Relaxed point defects in MnNi5 (Cmmm)

Each is one defect in a periodic cell, named by the atoms that it adds and removes. Nearby atoms may have rearranged, and its site needn't be the most stable one. Unless it was free, the lattice is the bulk crystal's, which may come from another functional.

One interstitial Ne atom (Mn12NeNi60, net moment 83.9 μB), relaxed in r2SCAN with the lattice free:
73
Lattice="-5.3343 -5.3346 -7.1012 -5.3343 -5.3346 7.1012 -5.3343 5.3346 7.1012" pbc="T T T"
Ni -7.101 -3.549 -3.56
Ni -3.585 -3.537 -3.598
Ni -7.101 -7.072 -3.533
Ni -8.874 -7.151 -1.796
Ni -7.101 -5.331 -1.79
Ni -8.831 -3.518 -1.825
Ni -5.371 -3.518 -1.825
Ni -7.101 -1.802 -1.786
Ni -3.549 -1.811 -1.783
Ni -10.592 -7.169 -0.014
Mn -8.832 -5.385 -0.014
Ni -10.298 -3.538 -0.014
Ni -7.101 -3.535 -0.014
Ni -3.904 -3.538 -0.014
Ni -8.838 -1.735 -0.014
Ni -5.363 -1.735 -0.014
Ni -1.766 -1.476 -0.014
Ni -10.652 -8.849 1.761
Ni -8.874 -7.151 1.768
Ni -10.645 -5.334 1.762
Ni -7.101 -5.331 1.761
Ni -8.831 -3.518 1.797
Ni -5.371 -3.518 1.797
Ni -10.652 -1.811 1.754
Ni -7.101 -1.802 1.757
Ni -3.549 -1.811 1.754
Ni -8.874 0.009 1.764
Ni -5.327 0.009 1.764
Ni -1.766 0.055 1.782
Ni -10.658 -7.129 3.539
Ni -7.101 -7.072 3.505
Mn -8.883 -5.336 3.542
Ni -7.101 -3.549 3.531
Ni -8.878 -1.795 3.533
Ni -5.323 -1.795 3.533
Mn -10.653 -0.001 3.531
Mn -7.101 -0.042 3.511
Mn -3.548 -0.001 3.531
Ni -5.282 1.797 3.503
Mn -12.435 -5.376 3.562
Ni -10.616 -3.537 3.57
Ni -3.585 -3.537 3.57
Ni -7.101 1.824 4.964
Ni -14.209 -5.325 5.308
Ni -10.661 -5.325 5.308
Ni -7.101 -5.279 5.291
Ni -12.435 -3.517 5.29
Ni -8.884 -3.515 5.312
Ni -5.318 -3.515 5.312
Ni -7.101 -1.856 5.251
Ni -10.662 -1.816 5.305
Ni -8.891 0.001 5.311
Ni -5.311 0.001 5.311
Ni -5.318 3.523 5.319
Mn -15.949 -5.284 7.087
Mn -12.435 -5.3 7.087
Mn -8.921 -5.284 7.087
Ni -14.187 -3.541 7.087
Ni -10.683 -3.541 7.087
Ni -7.101 -3.519 7.087
Ni -12.435 -1.813 7.087
Ni -8.944 -1.834 7.087
Mn -7.101 -0.352 7.087
Mn -10.704 -0.051 7.087
Ne -7.101 1.746 7.087
Ni -12.435 -3.517 8.884
Ni -8.884 -3.515 8.862
Ni -7.101 -1.856 8.923
Ni -10.662 -1.816 8.869
Ni -8.891 0.001 8.863
Ni -7.101 1.824 9.21
Ni -8.878 -1.795 10.641
Mn -10.653 -0.001 10.643
